Relaxed structures from a DFT study of these cases:
- a Ga vacancy with added H near the interface of amorphous HfO2 on amorphous InGa3Zn2O8
- a Ga vacancy near the interface of amorphous HfO2 on amorphous InGa3Zn2O8

They can include metastable forms and reference structures, such as a clean host or a free molecule. Learned potentials proposed many of the starting structures, and made any amorphous part.

A periodic cell (Ga29HHf40In10O160Zn20), relaxed in HSE06:
260
Lattice="11 0 0 0 11 0 0 0 25.96" pbc="T T T"
O 6.355 8.399 0.026
Ga 0.909 4.857 0.22
O 0.729 1.36 0.398
Ga 1.923 9.38 0.624
O 4.46 0.015 0.703
O 4.619 5.776 0.736
O 3.562 8.491 0.94
Zn 4.922 1.92 0.973
O 10.396 5.895 0.985
O 0.481 8.232 0.958
In 9.823 2.478 1.113
O 7.87 9.95 1.284
O 1.945 5.629 1.643
Zn 7.469 0.838 1.744
O 7.309 5.871 1.712
Zn 7.182 8.006 1.783
In 9.917 9.801 1.872
Zn 5.845 4.587 2.017
O 1.256 10.445 2.016
Ga 1.561 1.365 2.099
O 3.303 2.104 2.149
Ga 4.697 9.867 2.16
O 6.313 2.673 2.291
O 0.741 3.15 2.298
Ga 0.672 6.875 2.316
O 9.082 7.787 2.421
O 9.518 0.88 2.458
Zn 2.71 3.932 2.53
In 3.652 6.823 2.459
Ga 9.01 5.713 2.58
O 9.097 3.802 2.662
O 5.397 8.159 2.892
O 6.032 0.108 2.994
O 1.935 7.958 3.162
O 4.341 4.883 3.253
O 10.75 5.892 3.584
O 3.609 10.401 3.551
Zn 4.481 1.312 3.654
Zn 7.677 2.985 3.737
Ga 1.831 9.818 3.735
Ga 0.196 4.12 3.796
O 1.327 0.935 4.035
O 10.315 9.722 4.027
O 8.297 6.088 4.368
In 10.229 0.84 4.512
O 1.979 4.179 4.579
In 9.098 8.032 4.551
Ga 6.912 10.798 4.583
O 3.763 6.818 4.763
Ga 5.634 7.913 4.756
O 7.211 9.024 4.798
O 8.155 1.19 4.878
O 4.085 2.595 5.047
O 10.45 3.002 5.043
Ga 3.687 4.883 5.014
O 7.014 3.609 5.47
O 1.762 9.336 5.522
In 2.174 2.001 5.609
Ga 7.506 5.347 5.82
O 5.888 0.622 5.866
O 6.146 6.576 5.914
Ga 2.914 8.002 5.875
O 4.651 8.861 6.177
O 9.873 7.965 6.446
O 10.882 0.458 6.533
Zn 5.292 3.098 6.468
Zn 0.081 9.453 6.489
Ga 7.616 1.65 6.678
Ga 10.577 3.506 6.802
Ga 4.681 10.627 6.836
O 3.038 0.481 6.945
O 3.988 4.629 6.871
O 1.351 3.001 7.224
O 10.973 5.237 7.17
O 2.241 7.163 7.324
Zn 1.888 5.202 7.422
O 8.269 0.029 7.493
O 8.336 5.446 7.492
Zn 5.829 7.571 7.514
O 9.216 2.566 7.602
Ga 9.81 6.604 7.656
O 6.555 2.565 7.899
Ga 9.892 0.766 8.062
Ga 2.14 10.656 8.349
O 0.543 9.754 8.445
O 5.545 10.714 8.434
O 7.267 8.223 8.575
Ga 7.265 10.031 8.738
Zn 2.244 2.6 8.842
Ga 4.448 4.83 8.887
O 4.736 6.863 8.921
O 3.359 9.363 8.875
Ga 3.033 7.451 8.98
In 7.891 4.058 9.09
O 4.126 2.961 9.24
Zn 5.587 1.54 9.258
O 2.625 5.331 9.276
O 10.322 7.23 9.3
O 6.119 4.954 9.569
O 2.205 0.816 9.725
O 10.16 0.877 9.825
Ga 0.444 8.583 9.824
O 7.572 0.124 10.181
In 6.649 7.04 10.344
O 1.927 7.639 10.4
Ga 4.177 10.044 10.425
O 1.498 3.144 10.594
O 8.317 5.599 10.736
O 8.335 2.963 10.755
O 4.857 0.764 10.909
Zn 0.724 1.329 10.923
O 5.686 9.057 10.887
Ga 1.933 4.894 10.987
O 8.388 8.415 11.111
Ga 8.82 1.276 11.158
In 3.52 2.349 11.333
In 9.8 6.844 11.343
O 3.582 4.405 11.741
O 0.146 8.789 11.682
Ga 6.698 10.479 11.704
O 0.612 5.782 11.928
O 3.063 9.665 11.857
Zn 7.869 4.183 12.228
O 6.026 6.654 12.288
Ga 2.019 8.216 12.291
O 8.218 9.267 12.262
O 10.513 0.907 12.416
O 7.628 0.906 12.624
Zn 9.983 10.081 12.576
Ga 4.862 5.307 12.713
O 2.48 1.293 12.774
O 3.384 6.984 12.809
Zn 5.28 8.312 12.993
O 6.128 3.93 13.069
O 5.582 10.344 13.216
Zn 3.632 10.779 13.323
O 0.873 3.446 13.469
O 9.804 7.051 13.506
O 9.172 4.432 13.71
Hf 0.107 5.157 13.828
H 10.362 7.769 13.83
Hf 0.946 1.605 14.066
O 1.67 8.258 14.218
Hf 6.685 0.678 14.455
O 4.352 5.146 14.575
Zn 8.42 6.49 14.845
Hf 3.3 6.875 14.836
O 5.044 7.931 14.943
O 4.92 1.842 14.966
O 0.222 10.717 14.999
O 10.192 2.126 15.143
Hf 5.76 3.738 15.115
O 3.001 10.428 15.093
O 8.214 10.627 15.123
O 7.461 2.453 15.239
O 1.591 5.634 15.183
O 2.147 1.951 15.711
O 7.248 5.109 15.67
O 10.06 5.566 15.707
Hf 9.012 3.715 15.758
O 5.618 10.482 15.772
Hf 1.484 9.391 15.986
Hf 9.637 0.462 16.085
O 7.962 7.831 16.11
Hf 4.044 0.623 16.397
Hf 6.169 8.707 16.537
O 2.731 7.73 16.669
O 10.968 7.895 16.673
O 10.973 3.761 17.039
Hf 0.624 5.999 16.963
O 5.446 3.897 17.154
Hf 1.782 2.922 17.38
O 5.455 7.004 17.541
O 10.317 10.175 17.514
O 2.493 10.438 17.563
O 5.726 1.044 17.727
O 8.422 4.085 17.683
Hf 9.176 8.337 17.73
O 9.368 1.604 17.805
Hf 6.815 5.448 17.823
O 2.175 4.856 17.949
O 7.595 9.632 17.907
O 3.433 1.939 18.066
O 5.06 9.438 18.212
Hf 3.713 7.912 18.483
O 0.894 1.649 18.634
O 8.248 6.718 18.648
Hf 5.281 2.726 18.85
O 10.748 5.631 18.844
Hf 9.999 3.483 18.866
O 1.689 7.485 19.062
Hf 10.095 0.307 19.206
Hf 6.415 10.824 19.229
Hf 2.662 0.395 19.411
O 6.18 4.601 19.552
O 10.14 8.301 19.559
O 3.845 6.284 19.668
O 6.92 1.971 19.834
Hf 1.764 5.567 19.906
O 4.585 0.851 20.098
O 3.198 9.373 20.087
O 0.805 10.624 20.11
O 8.401 10.706 20.126
O 0.761 3.805 20.247
O 8.892 4.423 20.269
O 9.871 1.972 20.429
Hf 9.463 6.418 20.407
O 4.192 3.378 20.484
Hf 0.965 8.661 20.57
O 6.163 9.725 21.012
O 2.317 1.553 21.184
Hf 4.74 5.25 21.229
Hf 7.545 3.249 21.254
O 0.411 6.681 21.283
O 8.07 7.638 21.296
Hf 0.528 2.275 21.53
O 2.653 5.524 21.745
Hf 8.135 9.582 21.806
Hf 4.383 9.024 21.88
Hf 4.207 1.955 22.018
O 6.633 4.884 22.05
O 5.29 7.156 22.002
O 10.31 9.396 21.957
O 2.322 8.358 22.166
O 6.215 2.141 22.538
O 9.14 5.689 22.459
O 4.211 10.932 22.567
O 8.703 2.82 22.908
O 4.245 3.955 22.943
Hf 7.269 6.658 22.931
O 0.498 3.468 23.12
Hf 1.678 6.696 23.091
O 0.46 0.921 23.274
O 7.238 8.677 23.495
O 8.718 10.739 23.478
Hf 10.704 10.121 23.736
Hf 9.693 4.371 23.843
O 0.448 8.198 24.024
O 4.346 8.922 24.022
O 3.226 1.706 24.078
Hf 7.17 2.219 24.395
O 3.168 6.351 24.421
O 0.354 5.78 24.525
O 5.856 5.98 24.478
Hf 4.009 10.858 24.599
O 6.175 0.32 24.697
Hf 1.325 2.19 24.667
O 8.568 6.631 24.726
Hf 4.195 4.496 24.803
O 8.078 3.971 25.027
O 2.049 10.297 25.03
Hf 7.573 9.923 25.127
O 5.514 3.045 25.44
Hf 10.272 7.364 25.417
Hf 4.706 7.471 25.36
O 10.718 3.512 25.531
O 2.38 3.84 25.509
O 9.663 9.402 25.456
Zn 7.305 5.544 25.797
O 8.273 1.393 25.943

A periodic cell (Ga29HHf40In10O160Zn20), relaxed in HSE06:
260
Lattice="11 0 0 0 11 0 0 0 25.96" pbc="T T T"
Ga 0.871 4.862 0.181
O 0.62 1.323 0.358
Ga 1.819 9.337 0.556
O 4.316 10.991 0.648
O 4.506 5.762 0.712
O 0.622 7.969 0.758
O 10.264 5.833 0.933
O 3.471 8.474 0.904
Zn 4.761 1.9 0.992
In 9.723 2.45 1.082
O 7.691 9.986 1.315
Zn 7.271 0.868 1.718
O 1.823 5.501 1.672
O 7.173 5.863 1.691
Zn 7.087 7.973 1.786
In 9.76 9.849 1.838
O 0.992 10.344 1.909
Ga 1.373 1.284 2.119
O 6.228 2.608 2.133
Ga 4.504 9.784 2.095
O 3.128 2.019 2.153
Zn 5.735 4.573 2.156
Ga 0.495 6.762 2.26
O 9.059 7.811 2.298
O 0.56 3.016 2.363
In 3.453 6.782 2.442
O 9.321 0.886 2.472
O 8.886 3.725 2.539
Ga 8.884 5.607 2.514
Zn 2.603 3.836 2.669
O 5.22 8.086 2.849
O 5.744 0.062 3.007
O 1.686 7.859 3.134
O 4.198 4.922 3.339
O 3.296 10.173 3.426
O 10.569 5.782 3.536
Zn 7.579 2.84 3.649
Zn 4.004 1.004 3.689
Ga 1.465 9.663 3.714
Ga 0.131 4.053 3.864
O 1.147 0.754 4.043
O 10.279 9.662 3.962
O 8.13 6.104 4.219
In 10.064 0.796 4.512
O 1.866 4.259 4.518
In 9.038 7.971 4.468
Ga 6.726 10.682 4.494
O 7.097 8.918 4.642
Ga 5.451 7.908 4.7
O 3.455 6.919 4.839
O 7.995 1.017 4.937
O 10.219 2.956 5.018
O 6.516 3.671 4.968
Ga 3.396 5.083 5.112
O 3.659 1.942 5.266
Ga 7.205 5.242 5.513
O 1.59 9.336 5.569
O 5.913 6.506 5.745
O 5.897 0.223 6.032
In 1.881 1.222 6.005
Zn 5.044 2.951 6.09
Ga 2.751 8.057 6.082
O 4.55 8.728 6.275
O 9.68 7.907 6.415
O 10.783 0.305 6.529
Zn 10.988 9.293 6.689
Ga 7.472 1.135 6.804
Ga 10.415 3.401 6.792
O 4.004 4.564 6.764
Ga 4.735 10.375 7.127
O 10.607 5.138 7.231
O 8.028 5.166 7.155
O 0.995 2.582 7.315
O 3.033 0.034 7.391
Zn 5.647 7.301 7.434
O 6.287 2.376 7.471
O 9.072 2.304 7.559
Ga 9.201 6.562 7.625
O 2.045 7.488 7.669
O 8.312 10.747 7.8
Ga 9.932 0.631 8.208
Zn 0.853 6.003 8.328
O 7.427 7.551 8.316
O 5.771 10.139 8.605
In 7.649 3.696 8.653
Ga 4.152 4.767 8.659
O 0.361 9.893 8.674
Ga 7.496 9.355 8.827
O 4.539 6.779 8.91
Ga 2.165 10.413 8.896
Zn 1.738 2.703 8.998
Zn 5.417 1.778 9.128
O 3.711 2.971 9.114
O 10.295 7.037 9.058
O 5.917 4.702 9.274
Ga 2.848 7.473 9.387
O 2.391 5.527 9.554
O 3.395 9.25 9.585
O 7.168 2.102 9.892
Ga 10.707 8.612 9.939
O 1.909 0.84 9.977
O 9.918 1.067 10.046
O 8.914 4.602 10.13
In 6.449 6.554 10.114
O 8.946 9.307 10.146
O 6.496 8.76 10.533
Ga 4.918 9.898 10.521
O 4.781 0.718 10.562
O 1.364 7.862 10.592
O 1.252 3.22 10.799
Ga 8.284 1.275 10.956
O 8.087 5.411 11.024
H 10.386 5.559 10.994
Zn 0.453 0.404 11.122
In 3.338 2.06 11.12
Ga 1.955 4.944 11.335
O 3.57 4.061 11.749
O 0.018 5.286 11.681
Ga 7.914 9.243 11.679
O 0.056 9.607 11.843
O 5.433 6.485 11.913
In 10.559 3.098 12.108
O 7.597 0.009 12.177
O 4.612 9.408 12.292
O 8.612 2.352 12.411
Ga 1.163 8.102 12.452
Zn 7.865 4.221 12.557
Ga 4.902 4.919 12.579
O 2.093 6.345 12.776
O 3.092 1.13 12.929
O 0.26 1.238 12.922
Zn 5.757 8.043 13.065
O 7.733 8.154 13.075
O 6.168 3.806 13.291
O 1.135 3.728 13.496
O 10.675 7.483 13.457
Zn 3.521 10.29 13.51
Zn 10.434 10.462 13.458
O 9.47 4.437 13.728
Hf 0.196 5.58 13.868
O 2.204 8.68 13.972
Hf 7.388 0.931 14.12
Hf 1.869 2.016 14.187
O 4.269 5.282 14.331
Zn 9.037 7.736 14.439
Hf 3.186 6.947 14.631
O 8.866 10.77 14.641
O 4.993 7.913 14.861
O 5.723 1.886 15.024
O 0.275 10.456 15.176
O 6.219 10.503 15.211
O 8.588 2.197 15.295
Hf 5.304 3.835 15.277
O 1.632 5.781 15.304
O 3.055 10.899 15.345
O 3.189 2.926 15.506
O 10.062 5.928 15.646
O 7.067 4.939 15.73
Hf 8.944 4.189 15.799
O 0.738 1.857 15.859
Hf 9.986 0.82 16.087
O 8.089 7.991 16.055
Hf 1.619 9.427 16.143
Hf 4.741 0.56 16.315
Hf 6.209 8.722 16.342
O 2.769 7.685 16.549
O 0.027 8.085 16.806
O 10.98 4.006 16.964
Hf 0.647 6.152 17.043
Hf 1.905 2.969 17.201
O 5.294 3.986 17.275
O 4.75 9.738 17.398
O 9.927 10.388 17.537
O 5.526 7.174 17.575
O 6.063 1.135 17.741
O 8.452 4.263 17.74
Hf 9.112 8.475 17.789
O 3.542 1.748 17.852
O 9.615 1.834 17.865
Hf 6.792 5.519 17.894
O 2.147 10.113 17.877
O 2.163 4.84 17.983
O 7.344 9.545 18.027
Hf 3.699 8.045 18.407
O 1.102 1.768 18.658
O 8.227 6.796 18.665
Hf 5.299 2.746 18.908
Hf 10.12 3.625 18.872
O 10.775 5.734 18.881
O 1.725 7.535 19.03
Hf 10.206 0.449 19.239
Hf 2.724 0.462 19.347
Hf 6.601 10.986 19.37
O 6.186 4.635 19.582
O 3.882 6.369 19.621
O 10.129 8.378 19.574
O 7.002 2.053 19.875
Hf 1.819 5.629 19.907
O 4.693 0.921 20.019
O 3.542 9.409 19.985
O 8.912 4.48 20.249
O 0.863 10.703 20.163
O 8.508 10.794 20.152
O 0.781 3.91 20.307
Hf 9.466 6.454 20.434
O 9.945 2.07 20.457
O 4.172 3.42 20.464
Hf 0.908 8.72 20.548
O 6.258 9.801 21.028
O 2.391 1.573 21.149
Hf 4.742 5.309 21.222
Hf 7.607 3.329 21.308
O 0.415 6.747 21.275
O 8.105 7.679 21.33
Hf 0.608 2.329 21.539
O 2.684 5.608 21.737
Hf 4.439 9.054 21.855
Hf 8.214 9.612 21.858
O 5.331 7.193 21.985
O 10.351 9.464 21.965
Hf 4.211 2.01 22.057
O 6.622 4.918 22.067
O 2.335 8.429 22.069
O 9.128 5.677 22.434
O 6.221 2.168 22.515
O 4.234 10.96 22.528
O 8.684 2.847 22.95
O 4.226 3.982 22.925
Hf 7.272 6.682 22.953
O 0.474 3.492 23.137
Hf 1.666 6.773 23.078
O 0.47 0.948 23.231
O 7.295 8.7 23.518
O 8.757 10.749 23.521
Hf 10.748 10.162 23.789
Hf 9.648 4.403 23.899
O 3.176 1.703 24.035
O 0.364 8.199 23.959
O 4.305 8.919 24.004
Hf 7.101 2.212 24.41
O 3.133 6.379 24.391
O 0.335 5.793 24.499
O 5.817 5.984 24.47
Hf 3.938 10.847 24.561
O 6.091 0.306 24.66
Hf 1.273 2.203 24.673
O 8.536 6.491 24.701
Hf 4.152 4.508 24.815
O 1.925 10.27 24.95
O 8.053 3.9 25.108
Hf 7.535 9.989 25.162
O 5.423 3.013 25.4
Hf 10.217 7.359 25.396
Hf 4.667 7.47 25.37
O 10.687 3.501 25.531
O 2.341 3.835 25.474
O 9.654 9.408 25.539
Zn 7.213 5.471 25.804
O 8.211 1.263 25.87
O 6.324 8.398 25.955

A periodic cell (Ga29HHf40In10O160Zn20, charge -1, net moment 1 μB), relaxed in HSE06:
260
Lattice="11 0 0 0 11 0 0 0 25.96" pbc="T T T"
O 6.288 8.395 0.009
Ga 0.844 4.847 0.169
O 0.612 1.327 0.377
Ga 1.792 9.345 0.543
O 4.408 5.841 0.624
O 4.321 0.012 0.659
O 0.53 8.027 0.797
O 10.253 5.834 0.941
O 3.45 8.497 0.874
Zn 4.801 1.923 1.017
In 9.727 2.417 1.085
O 7.694 9.973 1.31
Zn 7.278 0.829 1.725
O 1.811 5.476 1.655
O 7.12 5.766 1.779
Zn 7.041 7.928 1.783
In 9.755 9.811 1.823
O 1.002 10.345 1.926
Ga 1.39 1.27 2.128
Ga 4.489 9.763 2.073
O 3.145 2.011 2.167
O 6.298 2.493 2.216
Ga 0.52 6.747 2.252
O 8.981 7.771 2.301
O 0.581 2.997 2.381
In 3.49 6.733 2.365
O 9.333 0.864 2.503
Ga 8.895 5.607 2.513
O 8.937 3.714 2.559
Zn 2.59 3.821 2.673
Zn 5.958 4.396 2.679
O 5.207 8.055 2.841
O 5.741 10.991 3.025
O 1.744 7.824 3.1
O 4.191 4.897 3.35
O 3.308 10.15 3.434
O 10.591 5.784 3.532
Zn 4.037 0.978 3.677
Zn 7.801 2.686 3.743
Ga 1.501 9.617 3.703
Ga 0.112 4.039 3.862
O 10.279 9.611 3.938
O 1.167 0.729 4.065
O 8.194 6.052 4.269
In 10.101 0.721 4.538
O 1.852 4.246 4.533
In 9.022 7.952 4.469
Ga 6.72 10.643 4.511
Ga 5.416 7.868 4.695
O 7.078 8.878 4.666
O 6.514 3.721 4.778
O 3.471 6.903 4.867
O 8.014 0.979 4.957
O 10.185 2.928 5.009
Ga 3.384 5.068 5.123
O 3.697 1.92 5.255
Ga 7.238 5.21 5.542
O 1.582 9.276 5.555
O 5.929 6.461 5.717
O 5.903 0.212 6.044
In 1.921 1.192 6.004
Zn 5.086 2.942 6.05
Ga 2.757 8.029 6.113
O 4.564 8.701 6.298
O 9.686 7.885 6.408
O 10.806 0.269 6.556
Zn 0.009 9.248 6.719
Ga 7.471 1.103 6.844
Ga 10.444 3.358 6.788
O 4.062 4.536 6.751
Ga 4.744 10.353 7.142
O 8.009 5.123 7.213
O 10.599 5.103 7.211
O 1.048 2.576 7.284
O 6.327 2.417 7.436
Zn 5.671 7.263 7.403
O 3.022 10.966 7.381
O 9.098 2.268 7.555
Ga 9.185 6.558 7.607
O 2.041 7.462 7.692
O 8.326 10.695 7.769
Ga 9.922 0.591 8.223
Zn 0.85 5.943 8.34
O 7.409 7.563 8.277
O 5.784 10.239 8.625
In 7.714 3.633 8.729
Ga 4.213 4.711 8.665
O 0.369 9.785 8.678
Ga 7.486 9.351 8.834
O 4.544 6.702 8.856
Ga 2.168 10.305 8.892
Zn 1.798 2.603 8.977
Zn 5.418 1.754 9.146
O 3.764 2.933 9.106
O 10.265 6.931 9.066
O 5.995 4.674 9.382
Ga 2.863 7.407 9.412
O 2.408 5.47 9.53
O 3.451 9.187 9.58
O 7.229 1.925 9.794
O 1.928 0.744 9.95
O 9.907 0.986 10.047
Ga 10.704 8.507 9.96
O 8.954 9.218 10.127
In 6.346 6.611 10.154
H 9.602 4.891 10.331
O 9.102 4.058 10.366
O 6.487 8.787 10.505
O 4.782 0.75 10.638
O 1.383 7.813 10.598
Ga 4.919 9.93 10.559
O 1.314 3.084 10.778
Ga 8.293 1.219 11.008
Zn 0.454 0.34 11.093
In 3.275 2.01 11.206
Ga 1.917 4.865 11.287
O 8.015 6.087 11.359
Ga 7.945 9.126 11.672
O 3.535 4.028 11.767
O 0.158 5.178 11.762
O 5.108 6.63 11.842
O 0.049 9.545 11.843
In 10.517 3.129 12.045
O 7.698 10.888 12.198
O 4.685 9.459 12.325
Zn 7.983 4.374 12.394
O 8.424 2.291 12.507
Ga 4.8 5.018 12.543
Ga 1.157 8.05 12.477
O 0.073 1.231 12.808
O 2.93 0.966 12.946
O 2.162 6.37 12.851
Zn 5.739 8.035 13.094
O 7.706 8.038 13.069
O 6.261 4.118 13.155
Zn 10.37 10.404 13.437
O 10.685 7.432 13.479
Zn 3.554 10.211 13.577
O 1.114 3.543 13.659
O 9.492 4.423 13.717
Hf 0.297 5.506 13.805
O 2.176 8.689 14.005
Hf 7.456 0.972 14.077
Hf 1.634 1.743 14.225
O 4.261 5.276 14.372
Zn 9.005 7.538 14.456
Hf 3.194 6.975 14.667
O 8.899 10.755 14.69
O 5.785 2.06 14.817
O 4.991 7.971 14.892
O 0.488 10.739 15.019
Hf 5.598 4.034 15.149
O 8.587 2.216 15.322
O 1.676 5.768 15.35
O 6.145 10.653 15.257
O 3.155 2.507 15.527
O 3.236 10.69 15.463
O 10.076 5.971 15.623
O 7.216 5.091 15.684
Hf 9.068 4.201 15.811
O 0.593 1.961 15.974
O 8.018 8.037 16.028
Hf 9.95 0.842 16.129
Hf 1.597 9.474 16.144
Hf 4.635 0.961 16.151
Hf 6.179 8.885 16.382
O 2.784 7.769 16.573
O 0.023 8.126 16.717
O 10.941 4.077 16.984
Hf 0.649 6.19 17.035
Hf 1.886 2.989 17.185
O 5.36 3.991 17.154
O 5.516 7.205 17.546
O 10.062 10.388 17.517
O 5.977 1.22 17.651
O 8.436 4.272 17.726
Hf 9.132 8.493 17.72
O 4.91 9.751 17.834
O 9.534 1.822 17.908
O 3.509 1.855 17.914
Hf 6.806 5.592 17.864
O 7.458 9.652 17.932
O 2.114 10.182 17.868
O 2.153 4.858 17.992
Hf 3.71 8.086 18.424
O 8.24 6.845 18.635
O 1.074 1.881 18.678
Hf 5.274 2.817 18.869
Hf 10.086 3.639 18.883
O 10.751 5.759 18.877
O 1.683 7.537 18.974
Hf 6.407 10.934 19.231
Hf 10.059 0.419 19.283
Hf 2.658 0.523 19.343
O 6.116 4.72 19.517
O 10.131 8.433 19.53
O 3.856 6.441 19.656
O 6.919 2.074 19.841
Hf 1.78 5.648 19.896
O 4.625 0.936 20.003
O 3.274 9.428 20.065
O 8.351 10.798 20.124
O 0.774 10.78 20.169
O 0.71 3.953 20.348
O 8.871 4.519 20.25
Hf 9.458 6.5 20.423
O 9.867 2.084 20.473
O 4.163 3.449 20.462
Hf 0.96 8.772 20.49
O 6.135 9.748 20.944
O 2.356 1.61 21.17
Hf 4.717 5.336 21.222
O 0.4 6.805 21.236
Hf 7.589 3.301 21.284
O 8.049 7.679 21.307
Hf 0.558 2.333 21.529
O 2.64 5.612 21.725
Hf 8.101 9.616 21.811
Hf 4.354 9.069 21.866
O 10.256 9.487 21.918
Hf 4.192 2.033 22.039
O 6.619 4.922 22.023
O 5.279 7.201 22.025
O 2.263 8.452 22.126
O 6.206 2.175 22.517
O 9.134 5.724 22.459
O 4.218 10.985 22.528
O 8.661 2.854 22.946
O 4.216 4 22.927
Hf 7.246 6.673 22.96
O 0.442 3.483 23.144
Hf 1.607 6.776 23.058
O 0.413 0.943 23.229
O 7.231 8.694 23.506
O 8.669 10.751 23.489
Hf 10.652 10.157 23.73
Hf 9.615 4.405 23.9
O 0.29 8.202 23.95
O 3.148 1.72 24.03
O 4.261 8.961 23.991
O 3.099 6.393 24.333
Hf 7.086 2.213 24.41
O 0.299 5.798 24.511
O 5.803 5.972 24.465
Hf 3.916 10.878 24.569
O 6.072 0.319 24.671
Hf 1.245 2.184 24.664
O 8.473 6.49 24.749
Hf 4.121 4.517 24.826
O 1.915 10.298 24.957
O 8.017 3.909 25.102
Hf 7.495 9.973 25.154
Hf 4.635 7.476 25.316
O 5.408 3.024 25.417
Hf 10.165 7.355 25.394
O 10.655 3.493 25.531
O 2.307 3.829 25.46
O 9.596 9.409 25.51
O 8.215 1.269 25.868
Zn 7.119 5.421 25.871
